Relaxed point defects in Ca4Bi2O (I4/mmm)

Each is one defect in a periodic cell, named by the atoms that it adds and removes. Nearby atoms may have rearranged, and its site needn't be the most stable one. Unless it was free, the lattice is the bulk crystal's, which may come from another functional.

Pb in place of one Bi atom (Bi13Ca28O7Pb, charge -1), relaxed in r2SCAN+rVV10:
49
Lattice="9.4293 -4.7146 0 2.3573 7.072 -8.2161 2.3573 7.072 8.2161" pbc="T T T"
Bi 4.718 4.724 -5.934
Bi 9.424 4.702 -5.934
Ca 7.07 2.36 -5.549
Ca 7.069 7.067 -5.546
Ca 2.357 7.07 -5.384
Ca 9.494 0.062 -2.739
Ca 9.496 4.648 -2.738
Ca 4.662 4.772 -2.731
Ca 4.662 9.361 -2.731
Bi 2.373 2.363 -2.326
Bi 7.063 2.373 -2.311
Bi 7.096 7.046 -2.313
Pb 2.364 7.067 -2.253
Bi 11.782 7.055 -2.326
Ca 9.435 -2.359 -0.02
Ca 2.35 -0.004 -0.023
O 4.712 -0.002 -0.005
Ca 7.078 0.005 -0.011
Ca 4.711 2.362 -0.005
Ca 9.45 2.355 0.006
Ca 2.36 4.739 0
Ca 7.076 4.711 0.01
Ca 11.79 4.685 0.001
Ca 4.7 7.067 0.003
Ca 9.441 7.059 -0.003
Ca 7.073 9.417 -0.013
O 9.437 9.424 0
Ca 11.8 9.428 -0.022
Ca 4.716 11.783 -0.022
O 9.423 -0.009 0.116
O 4.726 4.708 0.121
O 9.425 4.715 0.134
O 4.727 9.433 0.103
Bi 2.346 2.334 2.29
Bi 7.057 2.345 2.317
Bi 7.082 7.082 2.318
Bi 11.798 7.094 2.29
Bi 2.36 7.072 2.357
Ca 9.431 -0.002 2.634
Ca 4.709 4.712 2.645
Ca 9.434 4.713 2.641
Ca 4.712 9.427 2.635
Ca 7.084 2.345 5.524
Ca 7.071 7.076 5.525
Ca 2.363 7.068 5.564
Bi 4.716 4.68 5.882
Bi 9.441 4.74 5.883
O 2.36 7.071 8.046
Ca 7.074 4.712 8.189

Pb in place of one Bi atom (Bi13Ca28O7Pb, charge +1, atomic moments summing to 1 μB), loosely relaxed in r2SCAN+rVV10:
49
Lattice="9.4293 -4.7146 0 2.3573 7.072 -8.2161 2.3573 7.072 8.2161" pbc="T T T"
Bi 4.699 4.729 -5.899
Bi 9.428 4.713 -5.933
Ca 11.742 2.363 -5.569
Ca 7.075 2.355 -5.544
Ca 7.07 7.068 -5.536
Ca 9.387 -0.041 -2.716
Ca 4.774 4.666 -2.668
Ca 9.389 4.735 -2.725
Ca 4.782 9.472 -2.669
Bi 2.374 2.401 -2.312
Bi 7.117 2.351 -2.306
Bi 11.779 7.024 -2.315
Pb 2.368 7.07 -2.344
Bi 7.038 7.073 -2.307
Ca 9.428 -2.355 -0.01
Ca 2.359 0.001 -0.002
O 4.716 -0.002 -0.031
Ca 7.076 -0.005 -0.002
O 9.445 0.003 -0.018
Ca 4.728 2.349 0.012
Ca 9.415 2.355 0.042
Ca 2.374 4.702 0.04
O 4.731 4.7 0.009
Ca 7.083 4.709 0.017
O 9.44 4.706 -0.015
Ca 11.795 4.722 0.036
Ca 4.727 7.066 0.032
Ca 9.423 7.066 0.003
O 4.723 9.432 0.001
Ca 7.076 9.431 0.013
O 9.427 9.427 -0.014
Ca 11.781 9.426 -0.011
Ca 4.719 11.788 0.001
Bi 2.348 2.337 2.318
Bi 7.073 2.348 2.308
Bi 2.356 7.067 2.306
Bi 7.077 7.073 2.308
Bi 11.787 7.068 2.292
Ca 9.423 -0.008 2.674
Ca 4.723 4.716 2.685
Ca 9.422 4.716 2.681
Ca 4.716 9.433 2.674
Ca 7.071 2.362 5.528
Ca 2.363 7.068 5.541
Ca 7.092 7.06 5.532
Bi 4.721 4.727 5.915
Bi 9.436 4.697 5.905
O 11.784 2.357 8.156
Ca 7.073 4.715 8.211

Pb in place of one Bi atom (Bi13Ca28O7Pb, charge +3), loosely relaxed in r2SCAN+rVV10:
49
Lattice="9.4293 -4.7146 0 2.3573 7.072 -8.2161 2.3573 7.072 8.2161" pbc="T T T"
Ca 7.074 4.711 -8.188
O 11.784 2.356 -8.148
Bi 4.696 4.731 -5.852
Bi 9.427 4.726 -5.897
Ca 7.074 2.34 -5.562
Ca 11.725 2.353 -5.621
Ca 7.072 7.07 -5.513
Ca 9.408 -0.061 -2.693
Ca 9.41 4.743 -2.675
Ca 4.792 4.659 -2.612
Ca 4.784 9.487 -2.616
Pb 2.371 7.069 -2.403
Bi 7.14 2.333 -2.319
Bi 2.372 2.379 -2.291
Bi 7.042 7.094 -2.311
Bi 11.782 7.064 -2.308
O 4.739 4.692 -0.074
O 9.45 4.698 -0.147
O 4.723 9.429 -0.083
Ca 9.434 -2.359 0.023
Ca 2.365 0.001 0.027
O 4.72 -0.004 -0.041
Ca 7.079 -0.008 0.014
O 9.452 -0.001 -0.015
Ca 4.731 2.34 0.02
Ca 9.431 2.353 0.03
Ca 2.38 4.705 0.028
Ca 7.091 4.715 0.011
Ca 11.794 4.716 0.009
Ca 4.716 7.064 0.014
Ca 9.422 7.064 0.014
Ca 7.076 9.423 0.032
Ca 11.776 9.422 0.023
Ca 4.719 11.783 0.031
O 9.425 9.427 0.085
Bi 7.08 2.358 2.303
Bi 11.782 2.357 2.302
Bi 11.779 7.028 2.31
Bi 7.065 7.054 2.321
Bi 2.37 2.341 2.363
Ca 9.426 -0.006 2.675
Ca 4.724 4.732 2.728
Ca 9.423 4.712 2.726
Ca 4.707 9.423 2.713
Ca 7.064 2.37 5.513
Ca 2.377 7.062 5.509
Ca 7.106 7.048 5.562
Bi 4.722 4.743 5.942
Bi 9.444 4.671 5.943

Pb in place of one Bi atom (Bi13Ca28O7Pb, atomic moments summing to 0.5 μB), relaxed in r2SCAN+rVV10:
49
Lattice="9.4293 -4.7146 0 2.3573 7.072 -8.2161 2.3573 7.072 8.2161" pbc="T T T"
Bi 4.717 4.732 -5.932
Bi 9.42 4.697 -5.94
Ca 7.069 2.36 -5.55
Ca 11.785 2.366 -5.461
Ca 7.068 7.067 -5.543
Ca 9.405 0.046 -2.723
Ca 9.413 4.666 -2.744
Ca 4.749 4.751 -2.725
Ca 4.75 9.374 -2.724
Bi 2.37 2.442 -2.336
Bi 7.059 2.367 -2.307
Bi 11.785 6.983 -2.334
Pb 2.366 7.067 -2.309
Bi 7.104 7.051 -2.305
Ca 9.431 -2.35 -0.027
Ca 2.354 0.004 -0.027
O 4.709 0.001 -0.036
Ca 7.069 0.001 -0.001
Ca 4.711 2.365 0.002
Ca 9.434 2.355 0.024
Ca 2.361 4.744 0.035
Ca 7.078 4.71 0.035
Ca 11.79 4.682 0.035
Ca 4.719 7.065 0.022
Ca 9.441 7.056 0.003
Ca 7.078 9.422 -0.002
O 9.437 9.42 -0.025
Ca 11.793 9.421 -0.026
Ca 4.718 11.778 -0.026
O 9.423 -0.001 0.097
O 4.725 4.713 0.117
O 9.431 4.708 0.124
O 4.726 9.425 0.084
Bi 2.348 2.335 2.291
Bi 7.054 2.339 2.324
Bi 7.085 7.084 2.324
Bi 11.801 7.092 2.295
Bi 2.359 7.071 2.364
Ca 9.42 -0.009 2.643
Ca 4.721 9.434 2.645
Ca 4.715 4.714 2.655
Ca 9.427 4.709 2.655
Ca 7.078 2.34 5.526
Ca 7.081 7.076 5.53
Ca 2.362 7.068 5.566
Bi 4.725 4.699 5.879
Bi 9.431 4.72 5.881
O 2.36 7.071 8.056
Ca 7.072 4.712 8.188

Pb in place of one Bi atom (Bi13Ca28O7Pb, charge +2, atomic moments summing to 0.4 μB), loosely relaxed in r2SCAN+rVV10:
49
Lattice="9.4293 -4.7146 0 2.3573 7.072 -8.2161 2.3573 7.072 8.2161" pbc="T T T"
O 11.784 2.361 -8.201
Ca 7.07 4.717 -8.212
Bi 4.703 4.726 -5.877
Bi 9.418 4.717 -5.913
Ca 11.738 2.364 -5.599
Ca 7.074 2.356 -5.537
Ca 7.067 7.075 -5.523
Ca 9.384 -0.044 -2.699
Ca 4.781 4.662 -2.653
Ca 9.392 4.738 -2.708
Ca 4.788 9.476 -2.648
Pb 2.367 7.067 -2.356
Bi 2.375 2.404 -2.311
Bi 7.118 2.351 -2.302
Bi 11.781 7.032 -2.314
Bi 7.038 7.074 -2.305
Ca 9.431 -2.349 0.001
Ca 2.361 0.006 0.006
O 4.714 0 -0.036
Ca 7.071 -0.002 0.009
O 9.442 0.006 -0.02
Ca 4.726 2.351 0.02
Ca 9.415 2.356 0.044
Ca 2.372 4.701 0.042
O 4.73 4.705 0.021
Ca 7.083 4.712 0.03
O 9.441 4.705 -0.014
Ca 11.795 4.723 0.036
Ca 4.727 7.07 0.034
Ca 9.423 7.067 0.009
O 4.725 9.434 0.012
Ca 7.079 9.432 0.02
O 9.428 9.428 -0.014
Ca 11.778 9.427 -0.001
Ca 4.72 11.79 0.011
Bi 2.351 2.344 2.342
Bi 7.072 2.347 2.329
Bi 2.355 7.065 2.305
Bi 7.07 7.076 2.327
Bi 11.779 7.06 2.309
Ca 9.418 -0.007 2.679
Ca 4.723 4.718 2.688
Ca 9.419 4.714 2.689
Ca 4.713 9.438 2.685
Ca 7.069 2.36 5.543
Ca 2.368 7.066 5.53
Ca 7.089 7.061 5.548
Bi 4.721 4.736 5.918
Bi 9.437 4.689 5.913

One interstitial H atom (Bi10Ca20HO5, net moment 1 μB), relaxed in r2SCAN+rVV10 with the lattice free:
36
Lattice="9.4584 4.7561 0.0189 4.6841 -9.4218 -0.0071 7.0605 -2.3445 -8.2845" pbc="T T T"
Ca 16.504 -4.677 -8.259
O 16.509 -7.035 -8.187
Ca 14.158 -2.312 -8.18
Ca 11.827 0.021 -8.209
O 16.517 -2.328 -8.142
O 11.874 -2.263 -7.855
Bi 9.456 -9.429 -6.044
Bi 9.437 -4.714 -5.993
Bi 9.41 0.033 -5.969
Bi 14.162 -4.716 -5.931
Bi 14.225 0.088 -5.913
Ca 16.515 -7.029 -5.661
Ca 11.802 -7.028 -5.566
Ca 7.107 -2.364 -5.561
Ca 11.82 -2.317 -5.571
Ca 16.532 -2.317 -5.612
Ca 4.82 0.086 -2.93
Ca 9.446 -4.703 -2.76
Ca 9.344 -0.082 -2.781
Ca 4.741 -4.745 -2.685
Ca 14.147 -4.666 -2.673
Bi 11.699 2.253 -2.427
Bi 7.126 -7.082 -2.342
Bi 11.786 -7.062 -2.305
Bi 7.067 -2.338 -2.309
Bi 11.777 -2.327 -2.315
H 3.683 -1.073 -1.542
O 4.728 -4.701 -0.111
O 14.188 -4.681 -0.112
Ca 4.739 -7.08 -0.041
Ca 2.366 -4.73 -0.024
Ca 7.079 -4.697 -0.005
Ca 11.817 -4.687 -0.007
Ca 4.733 -2.293 -0.015
Ca 2.451 -0.009 -0.029
Ca 9.474 2.379 0.008

One interstitial Ag atom (AgBi14Ca28O7, charge +1), relaxed in r2SCAN+rVV10:
50
Lattice="9.4293 -4.7146 0 2.3573 7.072 -8.2161 2.3573 7.072 8.2161" pbc="T T T"
Bi 9.439 4.715 -5.983
Bi 4.765 4.759 -5.947
Ca 7.066 2.378 -5.544
Ca 2.384 7.103 -5.516
Ca 7.07 7.075 -5.514
Ca 9.434 4.714 -2.766
Ca 4.725 9.426 -2.776
Ca 4.716 4.752 -2.718
Ca 9.44 0.221 -2.616
Bi 2.377 2.372 -2.395
Bi 7.062 2.406 -2.346
Bi 11.775 7 -2.304
Bi 2.385 7.138 -2.304
Bi 7.077 7.068 -2.332
O 4.718 -0.001 -0.192
Ca 9.432 -2.356 -0.123
Ca 2.367 -0.009 -0.065
Ca 7.069 0.012 -0.067
O 9.429 0.028 -0.147
Ca 4.702 2.356 -0.061
O 4.696 4.717 -0.064
Ca 7.042 4.719 -0.058
Ca 7.107 9.42 -0.058
O 9.453 9.421 -0.072
Ca 9.415 2.382 0.007
Ca 2.353 4.731 -0.04
Ca 4.72 7.078 -0.012
Ca 9.431 7.06 -0.014
Ca 11.797 9.41 -0.036
Ca 4.734 11.758 0.013
O 9.408 4.716 0.113
Ca 11.789 4.71 0.077
O 4.743 9.425 0.124
Bi 2.342 2.361 2.233
Bi 7.023 2.314 2.269
Bi 11.769 2.318 2.334
Bi 7.072 7.07 2.279
Bi 11.793 7.109 2.332
Ca 9.216 4.701 2.564
Ca 4.933 9.437 2.565
Ca 9.393 -0.027 2.702
Ca 4.717 4.694 2.668
Ag 11.792 4.712 4.074
Ca 7.084 2.31 5.501
Ca 7.08 7.073 5.509
Ca 2.359 6.847 5.606
Bi 9.425 4.694 5.82
Bi 4.737 4.66 5.865
O 2.363 7.044 8.076
Ca 7.088 4.714 8.153

One interstitial Ag atom (AgBi14Ca28O7, charge -1), relaxed in r2SCAN+rVV10:
50
Lattice="9.4293 -4.7146 0 2.3573 7.072 -8.2161 2.3573 7.072 8.2161" pbc="T T T"
Bi 9.437 4.732 -5.96
Bi 4.763 4.755 -5.943
Ca 7.081 2.374 -5.543
Ca 11.793 2.39 -5.525
Ca 7.068 7.076 -5.514
Ca 4.702 9.424 -2.765
Ca 9.434 0.13 -2.674
Ca 4.718 4.732 -2.693
Ca 9.447 4.709 -2.743
Bi 2.429 2.37 -2.364
Bi 7.091 2.404 -2.347
Bi 11.805 2.42 -2.299
Bi 11.774 7.001 -2.314
Bi 7.071 7.074 -2.315
O 4.717 -0.001 -0.163
Ca 9.424 -2.358 -0.113
Ca 2.363 0.011 -0.076
Ca 7.067 -0.005 -0.064
O 9.424 0 -0.139
Ca 2.355 4.684 -0.069
O 4.718 4.712 -0.091
O 9.429 9.424 -0.091
Ca 11.784 9.448 -0.081
Ca 4.733 2.351 -0.039
Ca 9.435 2.357 -0.001
Ca 7.064 4.718 -0.04
Ca 4.706 7.068 -0.001
Ca 9.442 7.067 0
Ca 7.084 9.419 -0.037
Ca 4.723 11.788 -0.004
O 9.429 4.713 0.106
Ca 11.794 4.716 0.128
O 4.726 9.432 0.13
Bi 2.352 2.331 2.255
Bi 7.044 2.319 2.273
Bi 2.347 6.919 2.284
Bi 7.078 7.063 2.289
Bi 11.809 7.226 2.291
Ca 9.259 4.69 2.601
Ca 4.886 9.448 2.599
Ca 9.419 -0.025 2.672
Ca 4.703 4.696 2.663
Ag 11.793 4.712 4.006
Ca 7.086 2.329 5.512
Ca 2.361 6.934 5.543
Ca 7.077 7.077 5.526
Bi 4.705 4.66 5.864
Bi 9.367 4.722 5.868
O 2.367 7.069 8.046
Ca 7.056 4.714 8.168

One interstitial P atom (Bi14Ca28O7P, charge -3), relaxed in r2SCAN+rVV10:
50
Lattice="9.4293 -4.7146 0 2.3573 7.072 -8.2161 2.3573 7.072 8.2161" pbc="T T T"
Ca 7.007 4.738 -8.156
O 11.801 2.425 -8.052
Bi 4.692 4.723 -5.872
Bi 9.399 4.77 -5.834
Ca 11.758 2.423 -5.586
Ca 7.064 2.42 -5.477
Ca 7.067 7.07 -5.544
Ca 9.436 -0.187 -2.984
Ca 4.763 4.682 -2.625
Ca 9.539 4.711 -2.576
Ca 4.615 9.431 -2.579
Bi 7.133 2.3 -2.292
Bi 2.36 7.031 -2.325
Bi 7.081 7.072 -2.31
Bi 11.803 7.109 -2.321
Bi 2.496 2.274 -2.215
O 4.793 4.661 -0.182
O 9.365 9.475 -0.151
Ca 2.382 4.583 -0.112
Ca 11.776 9.564 -0.103
Ca 9.432 -2.353 0.021
Ca 2.346 0.026 0.041
Ca 7.086 -0.026 0.048
Ca 9.498 2.279 -0.002
Ca 7.117 4.695 -0.025
O 9.453 4.7 -0.012
Ca 4.684 7.029 -0.012
Ca 9.47 7.111 -0.003
O 4.697 9.44 0.006
Ca 7.035 9.446 -0.017
Ca 4.653 11.867 -0.001
Ca 4.782 2.327 0.052
O 9.42 -0.063 0.154
O 4.713 0.001 0.198
Ca 11.786 4.714 0.422
Bi 2.423 6.64 2.149
Bi 11.733 7.503 2.171
Bi 7.082 2.354 2.342
Bi 7.067 7.071 2.281
Bi 2.388 2.312 2.379
Ca 9.463 -0.059 2.641
Ca 4.723 4.638 2.748
Ca 9.246 4.726 2.778
Ca 4.867 9.403 2.754
P 11.766 4.713 3.485
Ca 11.796 2.552 5.223
Ca 7.076 7.071 5.502
Ca 7.038 2.391 5.594
Bi 4.667 4.761 5.935
Bi 9.294 4.796 6.009

One interstitial P atom (Bi14Ca28O7P, charge -1), relaxed in r2SCAN+rVV10:
50
Lattice="9.4293 -4.7146 0 2.3573 7.072 -8.2161 2.3573 7.072 8.2161" pbc="T T T"
Ca 7.091 4.664 -8.162
O 2.339 6.982 -8.031
Bi 4.681 4.599 -5.915
Bi 9.417 4.651 -5.871
Ca 7.06 2.332 -5.594
Ca 11.764 2.337 -5.585
Ca 7.084 7.093 -5.598
Ca 9.09 0.226 -2.912
Ca 4.981 4.961 -2.901
Ca 9.409 4.679 -2.692
Ca 4.703 9.383 -2.616
Bi 2.33 3.651 -2.412
Bi 6.936 2.392 -2.265
Bi 11.738 2.401 -2.282
Bi 11.74 7.023 -2.28
Bi 7.155 7.06 -2.281
Ca 9.64 -2.363 -0.192
Ca 4.461 2.349 -0.183
O 4.702 9.367 -0.219
Ca 11.783 4.665 0.04
Ca 9.432 7.032 0.032
Ca 7.056 9.382 0.023
Ca 11.823 9.413 0.047
Ca 2.348 -0.183 0.089
Ca 7.06 -0.03 0.114
Ca 9.381 2.333 0.086
Ca 7.015 4.664 0.106
O 9.399 4.673 0.141
Ca 4.716 7.063 0.075
O 9.44 9.392 0.103
Ca 4.691 11.684 0.064
O 4.724 -0.068 0.223
Ca 2.336 4.868 0.308
O 9.38 0.016 0.363
O 4.711 4.736 0.362
Bi 2.331 2.302 2.326
Bi 11.773 7.007 2.276
Bi 7.083 7.057 2.324
Bi 7.04 2.337 2.36
Bi 11.768 2.424 2.406
Ca 9.348 -0.094 2.695
Ca 4.729 4.636 2.708
Ca 9.409 4.685 2.663
Ca 4.721 9.25 3.157
Ca 7.098 2.33 5.537
Ca 2.311 6.834 5.513
Ca 7.13 6.858 5.464
Bi 4.734 4.544 5.929
Bi 9.504 4.674 5.94
P 4.724 8.115 5.875

One interstitial Be atom (BeBi14Ca28O7, charge +2), relaxed in r2SCAN+rVV10:
50
Lattice="9.4293 -4.7146 0 2.3573 7.072 -8.2161 2.3573 7.072 8.2161" pbc="T T T"
Bi 9.43 4.703 -5.961
Bi 4.78 4.758 -5.923
Ca 7.062 2.368 -5.516
Ca 2.392 7.086 -5.493
Ca 7.069 7.074 -5.442
Ca 9.422 4.711 -2.739
Ca 4.699 4.761 -2.71
Ca 4.739 9.424 -2.741
Ca 9.433 0.238 -2.558
Bi 2.223 2.375 -2.445
Bi 7.038 2.412 -2.321
Bi 11.778 7.002 -2.268
Bi 2.38 7.131 -2.263
Bi 7.076 7.067 -2.295
O 4.717 0.002 -0.247
Ca 9.43 -2.358 -0.042
Ca 2.368 -0.022 -0.034
Ca 7.065 0.025 -0.038
O 9.431 0.049 -0.036
Ca 4.685 2.36 -0.045
O 4.666 4.722 -0.001
Ca 7.025 4.721 -0.034
Ca 2.341 4.752 0.011
Ca 4.724 7.089 0.014
Ca 9.425 7.053 0.01
Ca 7.124 9.42 -0.032
O 9.483 9.423 -0.02
Ca 11.809 9.389 0.008
O 4.719 14.095 -0.042
Ca 9.4 2.403 0.05
O 9.399 4.721 0.126
Ca 11.788 4.713 0.07
O 4.751 9.424 0.132
Ca 4.747 11.74 0.051
Bi 7.005 2.317 2.293
Bi 2.35 2.371 2.256
Bi 7.071 7.073 2.302
Bi 11.773 2.472 2.466
Bi 11.792 6.967 2.46
Ca 9.208 4.71 2.573
Ca 4.933 9.434 2.575
Ca 9.382 -0.009 2.721
Ca 4.724 4.707 2.697
Be 11.784 4.703 4.137
Ca 7.097 2.304 5.509
Ca 7.077 7.077 5.515
Ca 2.37 6.825 5.66
Bi 9.583 4.692 5.767
Bi 4.76 4.656 5.89
Ca 7.102 4.714 8.163

One interstitial Be atom (BeBi14Ca28O7), loosely relaxed in r2SCAN+rVV10:
50
Lattice="9.4293 -4.7146 0 2.3573 7.072 -8.2161 2.3573 7.072 8.2161" pbc="T T T"
Ca 7.084 4.731 -8.179
O 2.393 7.08 -8.065
Bi 4.728 4.705 -5.901
Bi 9.423 4.716 -5.918
Ca 7.09 2.357 -5.467
Ca 2.381 7.065 -5.547
Ca 7.07 7.086 -5.497
Ca 9.481 4.722 -2.83
Ca 9.458 -0.018 -2.738
Ca 4.739 4.705 -2.716
Ca 4.812 9.453 -2.695
Bi 11.876 7.151 -2.351
Bi 7.082 2.337 -2.287
Bi 2.367 2.379 -2.257
Bi 2.409 7.015 -2.344
Bi 7.091 7.069 -2.311
O 9.563 4.722 -0.581
Ca 11.965 4.737 -0.164
O 4.79 9.454 -0.159
Ca 9.455 2.255 -0.063
Ca 9.445 7.189 -0.074
O 9.451 9.465 -0.09
Ca 2.377 0.018 0.039
O 4.726 0.022 0.021
Ca 2.392 4.733 0.043
Ca 7.016 4.724 -0.018
Ca 4.746 7.087 0.011
Ca 11.828 9.428 0.049
Ca 7.094 9.45 0.001
Ca 4.76 11.821 -0.008
Ca 9.479 -2.349 0.088
Ca 7.086 0.027 0.081
O 9.458 -0.011 0.136
Ca 4.73 2.368 0.056
O 4.726 4.731 0.083
Be 9.542 4.723 0.84
Bi 2.385 2.375 2.343
Bi 7.088 2.369 2.335
Bi 11.751 2.482 2.26
Bi 11.733 7.017 2.269
Bi 7.07 7.13 2.325
Ca 9.466 0.037 2.673
Ca 4.731 4.755 2.688
Ca 4.702 9.459 2.767
Ca 9.208 4.754 3.26
Ca 2.402 7.106 5.467
Ca 7.088 2.375 5.584
Ca 7.071 7.126 5.61
Bi 4.765 4.768 5.916
Bi 9.507 4.747 6.176

One interstitial Be atom (BeBi14Ca28O7, charge +1, atomic moments summing to 0.4 μB), relaxed in r2SCAN+rVV10:
50
Lattice="9.4293 -4.7146 0 2.3573 7.072 -8.2161 2.3573 7.072 8.2161" pbc="T T T"
Bi 9.431 4.725 -5.951
Bi 4.767 4.751 -5.919
Ca 7.082 2.37 -5.524
Ca 2.373 7.084 -5.502
Ca 7.068 7.07 -5.442
Ca 9.433 4.718 -2.722
Ca 4.702 4.752 -2.697
Ca 4.72 9.419 -2.732
Ca 9.432 0.198 -2.592
Bi 2.272 2.369 -2.407
Bi 7.051 2.401 -2.316
Bi 11.784 7.015 -2.284
Bi 2.376 7.117 -2.275
Bi 7.074 7.068 -2.276
O 4.716 0.001 -0.238
O 9.425 0.029 -0.055
Ca 9.427 -2.358 -0.037
Ca 2.366 -0.011 -0.03
Ca 7.063 0.015 -0.032
Ca 4.702 2.354 -0.026
Ca 9.417 2.387 0.043
Ca 2.342 4.719 -0.009
O 4.683 4.715 -0.023
Ca 7.043 4.719 -0.013
Ca 4.713 7.078 0.015
Ca 9.436 7.06 0.015
Ca 7.106 9.421 -0.011
O 9.464 9.428 -0.034
Ca 11.799 9.417 -0.016
Ca 4.735 11.759 0.042
O 9.415 4.718 0.12
Ca 11.792 4.715 0.057
O 4.737 9.426 0.13
Bi 2.35 2.35 2.269
Bi 7.026 2.332 2.297
Bi 7.07 7.069 2.314
Bi 11.776 2.385 2.408
Bi 11.798 7.056 2.409
Ca 9.285 4.71 2.605
Ca 4.86 9.439 2.602
Ca 9.409 -0.007 2.709
Ca 4.706 4.705 2.687
Be 11.782 4.702 4.155
Ca 7.096 2.312 5.518
Ca 7.076 7.077 5.528
Ca 2.364 6.864 5.626
Bi 9.531 4.703 5.816
Bi 4.749 4.665 5.895
O 2.365 7.04 8.146
Ca 7.084 4.716 8.183

One interstitial Mg atom (Bi14Ca28MgO7, charge +2), relaxed in r2SCAN+rVV10:
50
Lattice="9.4293 -4.7146 0 2.3573 7.072 -8.2161 2.3573 7.072 8.2161" pbc="T T T"
Bi 9.442 4.708 -6.002
Bi 4.787 4.778 -5.957
Ca 7.061 2.385 -5.549
Ca 2.401 7.11 -5.499
Ca 7.071 7.072 -5.489
Ca 9.428 4.71 -2.789
Ca 4.732 9.429 -2.796
Ca 4.705 4.775 -2.73
Ca 9.441 0.328 -2.562
Bi 2.337 2.377 -2.424
Bi 7.038 2.42 -2.354
Bi 11.765 6.975 -2.282
Bi 7.079 7.066 -2.328
Bi 2.395 7.158 -2.285
O 4.716 0 -0.257
Ca 9.431 -2.357 -0.124
Ca 2.372 -0.02 -0.075
Ca 7.062 0.019 -0.074
O 9.426 0.05 -0.145
Ca 4.691 2.359 -0.075
Ca 7.021 4.72 -0.079
Ca 7.131 9.42 -0.082
O 9.47 9.416 -0.058
Ca 9.402 2.401 0.031
Ca 2.346 4.747 -0.027
O 4.677 4.725 -0.048
Ca 9.424 7.05 -0.012
Ca 4.726 7.089 -0.011
Ca 11.801 9.393 -0.027
Ca 4.748 11.74 0.033
O 9.391 4.715 0.14
Ca 11.79 4.712 0.084
O 4.761 9.425 0.148
Bi 2.337 2.366 2.213
Bi 6.999 2.298 2.259
Bi 7.074 7.071 2.271
Bi 11.766 2.357 2.377
Bi 11.798 7.079 2.374
Ca 9.115 4.692 2.53
Ca 5.037 9.445 2.528
Ca 9.382 -0.04 2.723
Ca 4.724 4.689 2.664
Mg 11.792 4.714 4.085
Ca 7.094 2.292 5.487
Ca 7.079 7.072 5.497
Ca 2.353 6.744 5.657
Bi 9.464 4.684 5.792
Bi 4.759 4.645 5.859
Ca 7.1 4.713 8.136
O 2.364 7.021 8.081

One interstitial Mg atom (Bi14Ca28MgO7), loosely relaxed in r2SCAN+rVV10:
50
Lattice="9.4293 -4.7146 0 2.3573 7.072 -8.2161 2.3573 7.072 8.2161" pbc="T T T"
Bi 4.777 4.735 -6.021
Bi 9.464 4.692 -6.024
Ca 7.139 2.415 -5.531
Ca 7.045 6.991 -5.496
Ca 2.449 7.109 -5.471
Ca 9.475 4.73 -2.772
Ca 9.49 0.141 -2.667
Ca 4.789 4.723 -2.747
Ca 4.779 9.408 -2.694
Ca 4.738 0.31 -2.599
Ca 9.447 9.08 -2.546
Bi 11.904 7.064 -2.398
Bi 7.129 2.419 -2.315
Bi 2.383 2.46 -2.347
Bi 7.068 7.016 -2.307
Bi 2.435 7.055 -2.336
O 9.504 4.735 -0.533
O 4.751 0.027 -0.219
O 4.768 9.467 -0.21
Ca 9.487 -2.337 -0.068
Ca 2.414 0.011 -0.098
Ca 7.122 0.033 -0.056
Ca 11.821 4.735 -0.144
Ca 2.37 4.778 -0.066
Ca 7.128 9.424 -0.072
O 9.495 9.376 -0.146
Ca 11.862 9.394 -0.096
Ca 4.799 11.802 -0.119
O 9.47 0.059 0.014
Ca 4.754 2.394 0.002
Ca 4.77 7.092 -0.033
Ca 9.456 2.514 0.119
O 4.753 4.726 0.12
Ca 7.202 4.735 0.069
Ca 9.475 6.931 0.169
Bi 6.965 2.148 2.311
Bi 2.347 2.325 2.251
Bi 2.455 7.089 2.274
Bi 11.955 7.199 2.272
Bi 6.986 7.314 2.308
Ca 4.486 4.694 2.525
Ca 9.459 -0.013 2.62
Ca 4.727 9.538 2.689
Mg 10.325 4.794 2.813
Ca 7.517 4.714 3.719
Ca 2.449 7.069 5.509
Bi 4.881 4.703 5.742
Bi 9.591 4.755 5.864
O 2.444 7.081 7.942
Ca 7.152 4.711 8.057

One interstitial Mg atom (Bi14Ca28MgO7, charge +1, atomic moments summing to 0.3 μB), loosely relaxed in r2SCAN+rVV10:
50
Lattice="9.4293 -4.7146 0 2.3573 7.072 -8.2161 2.3573 7.072 8.2161" pbc="T T T"
Bi 4.774 4.737 -6.027
Bi 9.458 4.692 -6.012
Ca 7.126 2.418 -5.521
Ca 7.05 7 -5.506
Ca 2.437 7.11 -5.489
Ca 4.757 4.725 -2.785
Ca 9.471 4.725 -2.728
Ca 4.777 9.416 -2.719
Ca 9.49 0.153 -2.649
Ca 4.715 0.301 -2.61
Ca 9.435 9.092 -2.57
Bi 2.37 2.457 -2.355
Bi 11.888 7.059 -2.385
Bi 7.112 2.42 -2.318
Bi 7.06 7.015 -2.318
Bi 2.428 7.077 -2.335
O 9.483 4.732 -0.424
O 4.745 0.029 -0.224
O 9.493 9.378 -0.172
O 4.77 9.465 -0.188
Ca 9.49 -2.342 -0.055
Ca 2.408 0.009 -0.088
Ca 7.11 0.03 -0.064
Ca 11.827 4.739 -0.13
Ca 2.361 4.769 -0.072
Ca 7.13 9.434 -0.092
Ca 11.854 9.4 -0.088
Ca 4.805 11.795 -0.115
O 9.461 0.059 -0.018
Ca 4.726 2.395 -0.012
Ca 7.139 4.732 0.005
Ca 4.754 7.102 -0.048
Ca 9.452 2.48 0.088
O 4.729 4.737 0.107
Ca 9.473 6.965 0.129
Bi 6.964 2.175 2.278
Bi 2.349 2.334 2.253
Bi 2.434 7.105 2.271
Bi 11.936 7.173 2.268
Bi 7.013 7.272 2.263
Ca 4.494 4.705 2.52
Ca 9.448 -0.016 2.632
Ca 4.774 9.525 2.653
Mg 10.554 4.799 3.056
Ca 7.593 4.714 3.693
Ca 2.46 7.044 5.524
Bi 4.894 4.7 5.72
Bi 9.606 4.748 5.883
O 2.433 7.07 7.974
Ca 7.142 4.714 8.06
